Relaxed surfaces of MgScBO4 (Pnma)

Miller indices refer to the conventional cell with roughly a = 9.5 Å, b = 3.2 Å, c = 9.4 Å. A slab's termination, or an adsorbate's site, needn't be the most stable one. Unless it was free, the lattice is the bulk crystal's, which may come from another functional.

A (210) slab (16 B, 16 Mg, 64 O and 16 Sc atoms), relaxed in r2SCAN:
112
Lattice="9.3357 0 0 0 11.4743 0 0 0 24.4083" pbc="T T F"
O 0.942 1.762 7.552
O 2.282 4.331 7.61
O 3.726 7.499 7.552
O 2.386 10.068 7.61
O 6.31 1.936 7.775
O 9.209 4.6 7.832
O 7.694 7.673 7.775
O 4.794 10.337 7.832
B 1.156 5.049 7.978
B 3.512 10.786 7.978
Mg 2.722 2.457 8.177
Sc 8.534 2.532 8.168
Mg 1.946 8.194 8.177
Sc 5.47 8.269 8.168
Sc 3.744 5.668 8.29
Sc 0.924 11.405 8.29
Mg 6.344 0.005 8.498
B 5.904 3.029 8.487
Mg 7.66 5.742 8.498
B 8.1 8.767 8.487
O 3.218 0.52 8.62
O 1.45 6.257 8.62
O 4.581 3.39 8.738
O 0.087 9.127 8.738
O 8.301 0.552 8.756
O 5.703 6.289 8.756
O 6.958 3.787 8.999
O 7.045 9.524 8.999
O 2.262 2.581 10.202
O 2.406 8.318 10.202
O 9.194 2.756 10.268
O 3.619 5.647 10.29
O 4.809 8.493 10.268
O 1.049 11.384 10.29
O 6.103 0.127 10.481
O 7.901 5.864 10.481
B 1.114 3.259 10.602
B 3.554 8.997 10.602
Mg 2.916 0.569 10.727
Mg 1.752 6.306 10.727
Sc 8.473 0.672 10.773
Sc 5.53 6.409 10.773
Sc 3.936 3.738 10.897
Sc 0.732 9.475 10.897
Mg 7.599 3.893 11.062
Mg 6.405 9.63 11.062
B 5.846 1.252 11.211
B 8.157 6.989 11.211
O 1.255 4.402 11.319
O 3.412 10.139 11.319
O 4.563 1.674 11.472
O 5.742 4.537 11.515
O 0.105 7.411 11.472
O 8.262 10.274 11.515
O 6.967 1.937 11.646
O 7.037 7.674 11.646
O 2.299 0.73 12.762
O 2.369 6.467 12.762
O 9.231 0.993 12.937
O 3.594 3.867 12.894
O 4.773 6.73 12.937
O 1.074 9.604 12.894
O 8.08 4.002 13.09
O 5.923 9.739 13.09
B 1.179 1.415 13.198
B 3.489 7.152 13.198
Mg 1.737 4.511 13.346
Mg 2.931 10.248 13.346
Sc 5.4 4.666 13.511
Sc 8.604 10.403 13.511
Sc 3.806 1.995 13.635
Sc 0.862 7.732 13.635
Mg 7.584 2.097 13.681
Mg 6.42 7.835 13.681
B 8.222 5.144 13.806
B 5.782 10.882 13.806
O 1.435 2.54 13.927
O 3.233 8.277 13.927
O 5.717 2.757 14.118
O 0.141 5.648 14.141
O 8.286 8.494 14.118
O 4.527 11.385 14.141
O 6.93 0.085 14.206
O 7.074 5.823 14.206
O 2.377 4.617 15.409
O 2.291 10.354 15.409
O 3.633 2.114 15.652
O 4.755 5.014 15.67
O 1.035 7.852 15.652
O 9.249 10.751 15.67
O 7.886 2.147 15.788
O 6.118 7.884 15.788
Mg 1.676 2.662 15.91
B 3.432 5.375 15.921
Mg 2.992 8.399 15.91
B 1.236 11.112 15.921
Sc 5.592 2.736 16.119
Sc 8.412 8.473 16.119
Sc 3.866 0.135 16.24
Mg 7.39 0.21 16.232
Sc 0.802 5.872 16.24
Mg 6.614 5.947 16.232
B 8.18 3.355 16.43
B 5.823 9.092 16.43
O 1.642 0.731 16.633
O 0.127 3.804 16.577
O 3.026 6.468 16.633
O 4.541 9.541 16.577
O 7.054 4.073 16.798
O 6.95 9.81 16.798
O 5.61 0.905 16.856
O 8.394 6.642 16.856

A (110) slab (16 B, 16 Mg, 64 O and 16 Sc atoms), relaxed in r2SCAN:
112
Lattice="9.3357 0 0 0 10.0183 0 0 0 27.0439" pbc="T T F"
O 7.665 9.934 7.498
O 3.684 9.99 7.463
Sc 5.578 0.6 7.886
Mg 1.847 0.532 8.03
B 8.114 1.138 7.979
O 0.098 1.447 8.222
O 2.304 6.8 8.224
O 7.072 1.998 8.295
O 9.221 7.128 8.4
B 1.175 7.553 8.468
Sc 3.713 8.291 8.671
Mg 7.672 8.38 8.813
O 0.949 4.383 8.931
O 1.485 8.852 8.894
O 5.682 8.984 8.932
O 6.278 4.685 8.974
Sc 8.514 5.282 9.27
Mg 2.735 5.175 9.353
B 5.891 5.889 9.46
O 4.571 6.316 9.624
O 2.411 1.394 9.74
O 4.813 1.593 9.698
O 6.965 6.712 9.812
B 3.557 2.166 9.903
Sc 0.696 2.725 9.939
Mg 6.42 2.925 10.025
O 3.414 3.472 10.259
O 8.255 3.606 10.394
O 3.608 8.841 10.577
O 7.913 9.069 10.66
Mg 1.747 9.56 10.892
Sc 5.516 9.711 10.883
B 8.168 0.329 11.073
O 0.116 0.787 11.241
O 2.264 5.866 11.229
O 7.05 1.107 11.304
O 9.196 6.071 11.276
B 1.118 6.613 11.489
Sc 3.928 7.145 11.677
Mg 7.586 7.323 11.753
O 1.047 3.314 11.929
O 1.28 7.879 11.953
O 5.737 8.068 11.998
O 6.09 3.538 12.057
Mg 2.895 4.057 12.244
Sc 8.5 4.189 12.295
B 5.84 4.791 12.53
O 4.557 5.281 12.704
O 2.388 0.261 12.756
O 4.784 0.571 12.78
O 6.949 5.572 12.837
B 3.507 1.059 12.96
Sc 0.848 1.702 13.101
Mg 6.432 1.832 13.181
O 3.253 2.349 13.341
O 8.3 2.566 13.479
O 3.632 7.776 13.565
O 7.921 7.994 13.703
Mg 1.765 8.511 13.863
Sc 5.515 8.64 13.943
B 8.175 9.283 14.084
O 2.281 4.77 14.207
O 7.056 0.063 14.287
O 9.225 5.062 14.34
O 0.116 9.771 14.264
B 1.172 5.551 14.514
Sc 3.832 6.153 14.749
Mg 7.562 6.286 14.8
O 1.07 2.274 15.046
O 1.422 6.804 14.987
O 5.948 2.463 15.091
O 5.715 7.028 15.115
Mg 2.918 3.019 15.29
Sc 8.595 3.197 15.367
B 5.786 3.729 15.554
O 2.382 9.236 15.74
O 4.528 4.272 15.768
O 6.932 4.477 15.815
O 4.784 9.556 15.803
B 3.5 10.013 15.971
Sc 0.848 0.631 16.161
Mg 6.415 0.782 16.152
O 3.245 1.274 16.384
O 8.276 1.501 16.467
O 3.588 6.736 16.65
O 8.082 6.871 16.785
Mg 1.752 7.418 17.019
Sc 5.364 7.617 17.105
B 8.225 8.177 17.141
O 2.297 3.63 17.232
O 0.145 8.749 17.346
O 7.079 8.949 17.304
O 9.238 4.026 17.42
B 1.223 4.454 17.584
Mg 7.403 5.167 17.691
Sc 3.846 5.06 17.774
O 1.014 1.358 18.112
O 6.153 1.49 18.15
O 1.61 5.657 18.07
O 5.617 5.96 18.113
Mg 3.005 1.962 18.231
Sc 8.38 2.052 18.373
B 5.843 2.789 18.576
O 4.553 3.215 18.644
O 2.405 8.345 18.748
O 6.972 3.543 18.82
O 4.766 8.896 18.822
Mg 6.515 9.811 19.014
B 3.446 9.204 19.065
Sc 0.91 9.742 19.157
O 2.997 0.408 19.545
O 8.352 0.353 19.581
